Relaxed crystal structures

BaMg3Ag2 (P6/mmm), relaxed in r2SCAN:
{"group": "P6/mmm", "cell": {"a": 10.699, "c": 4.637}, "sites": [["Ba", "1a", 0, 0, 0], ["Ba", "2d", "1/3", "2/3", 0.5], ["Mg", "3f", 0.5, 0, 0], ["Mg", "6k", 0.3009, 0, 0.5], ["Ag", "6l", 0.1863, 0.3726, 0]]}

Mg5Ag2Sb4 (I-42m), relaxed in r2SCAN:
{"group": "I-42m", "cell": {"a": 6.703, "c": 13.126}, "sites": [["Mg", "2b", 0, 0, 0.5], ["Mg", "4c", 0, 0.5, 0], ["Mg", "4e", 0, 0, 0.2428], ["Ag", "4d", 0, 0.5, 0.25], ["Sb", "8i", 0.2548, 0.2548, 0.1235]]}

Mg5Ag2Sb4 (P-42m), relaxed in r2SCAN:
{"group": "P-42m", "cell": {"a": 6.554, "c": 6.767}, "sites": [["Ag", "1b", 0.5, 0.5, 0.5], ["Ag", "1d", 0.5, 0.5, 0], ["Mg", "1c", 0, 0, 0.5], ["Mg", "2e", 0.5, 0, 0], ["Mg", "2f", 0.5, 0, 0.5], ["Sb", "4n", 0.2443, 0.2443, 0.2488]]}

Mg5Ag2Sb4 (Cmm2), relaxed in r2SCAN:
{"group": "Cmm2", "cell": {"a": 9.232, "b": 9.224, "c": 6.8}, "sites": [["Ag", "2b", 0, 0.5, 0.04], ["Ag", "2b", 0, 0.5, 0.4636], ["Mg", "2a", 0, 0, 0.5386], ["Mg", "4c", 0.25, 0.25, -0.0059], ["Mg", "4c", 0.25, 0.25, 0.4919], ["Sb", "4d", 0.2252, 0, 0.2423], ["Sb", "4e", 0, 0.2636, 0.7444]]}

Mg9Ag6Sb8 (F-43m), relaxed in r2SCAN:
{"group": "F-43m", "cell": {"a": 13.316}, "sites": [["Mg", "4b", 0.5, 0.5, 0.5], ["Mg", "4c", 0.25, 0.25, 0.25], ["Mg", "4d", 0.75, 0.75, 0.75], ["Mg", "24f", 0.2393, 0, 0], ["Ag", "24g", 0.0029, 0.25, 0.25], ["Sb", "16e", 0.1248, 0.1248, 0.1248], ["Sb", "16e", 0.6235, 0.6235, 0.6235]]}

Mg5Ag2Sb4 (I-4), relaxed in r2SCAN:
{"group": "I-4", "cell": {"a": 6.643, "c": 13.305}, "sites": [["Ag", "2b", 0, 0, 0.5], ["Ag", "2c", 0, 0.5, 0.25], ["Mg", "2d", 0, 0.5, 0.75], ["Mg", "4e", 0, 0, 0.2533], ["Mg", "4f", 0, 0.5, 0.0084], ["Sb", "8g", 0.2528, 0.2408, 0.1246]]}

Mg5Ag2Sb4 (P-42m), relaxed in r2SCAN:
{"group": "P-42m", "cell": {"a": 6.674, "c": 6.593}, "sites": [["Mg", "1b", 0.5, 0.5, 0.5], ["Mg", "1d", 0.5, 0.5, 0], ["Mg", "1c", 0, 0, 0.5], ["Mg", "2e", 0.5, 0, 0], ["Ag", "2f", 0.5, 0, 0.5], ["Sb", "4n", 0.2499, 0.2499, 0.2444]]}
